Relaxed point defects in CdGaON (Pca21)

Each is one defect in a periodic cell, named by the atoms that it adds and removes. Nearby atoms may have rearranged, and its site needn't be the most stable one. Unless it was free, the lattice is the bulk crystal's, which may come from another functional.

K in place of one Cd atom (Cd15Ga16KN16O16, charge +1), loosely relaxed in r2SCAN:
64
Lattice="-5.8029 -6.9203 5.3472 5.8029 -6.9203 5.3472 -5.8029 6.9203 5.3472" pbc="T T T"
Cd -0.547 -1.089 2.923
N -0.597 -4.021 4.647
N -3.524 -2.869 4.628
N 2.269 -2.738 4.653
N -3.47 4.113 4.672
O -2.846 -5.963 4.947
O 2.428 -5.769 4.948
O -3.196 1.051 4.939
O -0.374 -1.041 5.17
Cd -5.42 0.837 5.311
Cd 0.261 -5.874 5.386
Ga -2.358 -4.212 5.397
Ga 3.332 -4.168 5.413
Ga -5.273 -2.871 5.398
Ga 0.528 -2.713 5.444
Cd -2.627 -1.027 5.389
Ga -2.318 2.698 5.394
Ga -5.083 3.727 5.518
K -4.935 -7.187 5.726
N -2.258 -4.082 7.318
N -5.171 -2.915 7.305
N -5.22 4.127 7.339
N 0.618 -2.783 7.382
O -2.626 -7.966 7.552
O 3.155 -7.987 7.568
O -5.558 1.046 7.577
O 0.265 -5.879 7.669
O -2.668 -1.027 7.683
Cd -0.445 -0.901 7.739
Cd -0.432 -7.942 8.038
Cd -3.249 -5.897 8.027
Cd 2.484 -5.923 7.999
Cd -6.162 -1.057 7.953
Cd -3.366 1.045 8.037
Ga 2.355 -9.676 8.057
Ga -3.414 -9.615 8.087
O -5.48 -6.004 8.063
Ga -6.311 -4.288 8.05
Ga -0.511 -4.178 8.08
Ga -3.414 -2.758 8.081
Ga -6.355 2.709 8.1
N -0.745 -11.021 9.904
N -0.583 -4.173 10.005
N -6.401 -4.034 9.974
N -3.415 -2.8 10.007
O -5.855 -1.039 10.207
O -0.301 -8.106 10.304
O -3.098 -5.862 10.301
O -0.495 -12.407 10.36
Cd -5.327 -5.891 10.54
Cd -7.987 -1.105 10.642
Cd -2.679 -0.841 10.636
Ga -5.208 -2.748 10.734
Cd -2.5 -7.901 10.781
Ga -2.344 -4.194 10.793
N -5.21 -2.808 12.65
N -2.293 -11.033 12.667
N -8.132 -4.096 12.65
N -2.302 -4.12 12.69
O -5.491 -5.832 12.831
O -2.595 -7.976 13.049
Ga -6.338 -4.217 13.329
Ga -3.401 -9.656 13.44
Cd -3.351 -5.913 13.482

K in place of one Cd atom (Cd15Ga16KN16O16, atomic moments summing to 0.7 μB), relaxed in r2SCAN:
64
Lattice="-5.8029 -6.9203 5.3472 5.8029 -6.9203 5.3472 -5.8029 6.9203 5.3472" pbc="T T T"
Cd -0.411 -1.019 2.707
N -0.571 -4.047 4.64
N 2.284 -2.772 4.643
N -3.514 -2.859 4.651
N -3.53 4.102 4.654
O -2.906 -5.904 4.868
O 2.657 -5.858 4.967
O -0.293 -1.033 5.018
O -3.167 1.043 4.966
Cd 0.4 -5.892 5.31
Cd -2.495 -1.022 5.333
K -5.373 -5.901 5.383
Ga -2.324 -4.206 5.396
Ga 3.343 -4.152 5.437
Ga -5.244 -2.654 5.426
Ga 0.527 -2.701 5.425
Cd -5.36 1.01 5.411
Ga -2.403 2.743 5.409
Ga -5.319 4.154 5.376
N -2.288 -4.11 7.318
N -5.206 -2.846 7.323
N 0.613 -2.823 7.332
N -5.205 4.109 7.304
O -2.618 -7.967 7.639
O 0.289 -5.867 7.586
O -2.659 -1.058 7.603
O 3.172 -7.969 7.677
O -5.523 1.045 7.681
Cd -0.41 -7.891 8.019
O -5.512 -5.889 7.967
Cd 2.477 -5.915 8.038
Cd -6.221 -1.015 8.041
Cd -0.434 -1.004 8.015
Cd -3.303 0.989 8.036
Ga 2.377 -9.666 8.08
Ga -3.451 -9.635 8.066
Cd -3.299 -5.911 8.051
Ga -6.335 -4.194 8.138
Ga -0.52 -4.201 8.074
Ga -3.427 -2.747 8.073
Ga -6.33 2.747 8.08
N -0.758 -10.73 9.9
N -0.607 -4.183 9.989
N -6.443 -4.047 10.045
N -3.516 -2.839 9.987
O -0.416 -1.218 10.228
O -0.262 -7.933 10.309
O -3.188 -5.871 10.344
O -6.041 -1.033 10.3
Cd -2.481 -7.899 10.699
Cd -5.404 -5.891 10.654
Ga -2.368 -4.193 10.747
Ga -5.268 -2.713 10.75
Cd -8.268 -1.03 10.696
Cd -2.525 -1.025 10.735
N -2.285 -11.033 12.684
N -8.133 -4.1 12.676
N -2.287 -4.093 12.663
N -5.19 -2.783 12.669
O -2.616 -7.989 12.965
O -5.535 -5.84 13.029
Ga -6.343 -4.157 13.33
Ga -3.433 -9.652 13.435
Cd -3.294 -5.924 13.362

K in place of one Cd atom (Cd39Ga40KN40O40, charge -1), relaxed in r2SCAN:
160
Lattice="0 13.8405 0 5.8029 6.9203 -10.6944 -11.6058 6.9203 -5.3472" pbc="T T T"
N -2.294 16.65 -14.066
N -5.196 17.924 -14.059
N -2.297 23.579 -14.061
N -5.204 24.861 -14.065
O -2.627 19.709 -13.751
O -2.631 12.794 -13.745
O -5.517 21.808 -13.716
Cd -0.414 12.845 -13.359
O -5.514 14.871 -13.37
Cd -6.204 19.747 -13.36
Cd -0.414 19.768 -13.356
Cd -3.305 21.765 -13.353
Cd -6.229 12.816 -13.334
Cd -3.292 14.851 -13.308
Ga -6.34 16.582 -13.257
Ga -0.526 16.581 -13.314
Ga -3.432 18.018 -13.314
Ga -6.331 23.493 -13.304
Ga -0.532 23.507 -13.306
Ga -3.439 24.948 -13.315
N -0.624 9.743 -11.385
N -3.521 11.026 -11.392
N 2.243 11.051 -11.382
N -0.618 16.658 -11.391
N -3.517 17.95 -11.387
N 2.281 17.923 -11.386
N -6.412 23.583 -11.385
N -6.446 16.732 -11.344
O 2.616 7.991 -11.059
O -0.312 12.806 -11.072
O 2.608 14.871 -11.068
O -6.073 19.746 -11.073
O -0.277 19.718 -11.071
O -3.181 21.81 -11.071
O -6.107 12.782 -11.036
O -3.176 14.896 -11.028
Cd -5.421 14.865 -10.76
Cd -8.312 12.846 -10.673
Cd -2.514 12.835 -10.677
Cd 3.348 12.82 -10.699
Cd 0.406 14.849 -10.684
Cd -8.287 19.759 -10.698
Cd -2.492 19.758 -10.689
Cd 3.276 19.759 -10.676
Cd -5.392 21.786 -10.671
Cd 0.408 21.781 -10.684
Ga -2.385 9.658 -10.634
Ga 3.422 9.699 -10.639
Ga -5.282 11.113 -10.629
Ga 0.499 11.124 -10.631
Ga -8.199 16.598 -10.614
Ga -2.378 16.586 -10.627
Ga 3.425 16.556 -10.64
Ga 0.52 18.022 -10.638
Ga -5.28 18.059 -10.618
Ga -8.175 23.51 -10.635
N -2.298 9.743 -8.713
N 3.512 9.736 -8.706
N -8.083 9.756 -8.721
N -5.182 11.041 -8.713
N 0.6 11.035 -8.709
N -8.111 16.654 -8.694
N -2.292 16.675 -8.708
N 3.509 16.652 -8.714
N 0.604 17.946 -8.716
N -5.199 17.971 -8.7
O 3.164 5.875 -8.389
O -5.527 7.984 -8.388
O 0.271 7.975 -8.402
O -8.429 12.797 -8.385
O -2.62 12.804 -8.397
O 3.187 12.79 -8.403
O -5.536 14.906 -8.436
O 0.279 14.894 -8.4
O -8.437 19.699 -8.427
O -2.626 19.727 -8.407
Cd -3.317 7.934 -8
Cd 2.489 7.932 -8.013
Ga -6.323 9.681 -7.956
Ga -0.53 9.662 -7.96
Ga -9.235 11.103 -7.96
Ga -3.422 11.12 -7.955
Ga 2.373 11.108 -7.962
Cd -0.412 12.847 -7.999
Cd -6.212 12.855 -8.026
Cd -9.128 14.845 -7.999
Cd 2.492 14.839 -8.012
Cd -3.334 14.858 -8.043
Ga -6.333 16.584 -7.97
Ga -0.527 16.577 -7.958
Ga -9.247 18.028 -7.956
Ga -3.43 18.042 -7.957
Ga 2.373 18.024 -7.965
Cd -6.237 19.776 -7.997
Cd -0.413 19.759 -8.019
Cd -9.098 21.769 -8.018
N -0.611 9.741 -6.041
N -6.355 9.807 -6.043
N -9.312 10.996 -6.035
N 2.275 11.039 -6.04
N -3.48 11.054 -6.034
N -6.406 16.669 -6.043
N -0.604 16.657 -6.039
N -9.327 17.931 -6.033
N -3.499 17.958 -6.041
N 2.291 17.951 -6.047
O -8.607 7.93 -5.85
O -3.182 14.903 -5.759
O -0.283 5.879 -5.745
O -3.188 7.981 -5.721
O 2.622 7.984 -5.724
O -6.067 12.825 -5.73
O -0.268 12.812 -5.719
O -8.945 14.875 -5.718
O 2.63 14.898 -5.727
O -6.041 19.712 -5.726
Cd -5.428 7.943 -5.36
Ga 0.526 4.197 -5.295
Cd -2.492 5.93 -5.325
K -11.064 7.878 -5.254
Cd 0.408 7.929 -5.34
Ga -8.117 9.65 -5.304
Ga -2.375 9.663 -5.284
Ga -11.095 11.113 -5.293
Ga 0.517 11.115 -5.282
Ga -5.242 11.151 -5.284
Cd -8.285 12.81 -5.346
Cd -2.475 12.868 -5.336
Cd -11.149 14.852 -5.303
Cd -5.385 14.867 -5.329
Cd 0.424 14.864 -5.303
Ga -8.171 16.573 -5.29
Ga -2.375 16.58 -5.298
Ga -11.118 17.983 -5.303
Ga -5.261 18.031 -5.289
Cd -8.261 19.715 -5.338
N -5.201 4.112 -3.367
N 0.615 4.118 -3.385
N -2.299 9.737 -3.362
N -5.196 11.04 -3.362
N 0.595 11.019 -3.365
N -2.312 16.658 -3.385
O -5.527 7.976 -3.063
O 0.273 7.957 -3.072
O -2.645 12.802 -3.065
O -2.619 5.873 -3.047
O -5.528 14.901 -3.044
O 0.283 14.913 -3.026
Cd -3.318 7.924 -2.66
Cd -0.419 12.847 -2.651
Ga -0.545 2.773 -2.606
Ga -3.432 4.187 -2.606
Cd -0.406 5.904 -2.622
Ga -0.53 9.64 -2.613
Ga -3.428 11.113 -2.609
Cd -3.307 14.856 -2.645
N -0.716 3.032 -0.76
N -0.615 9.657 -0.695
O -0.414 12.609 -0.451
O -0.239 5.922 -0.343
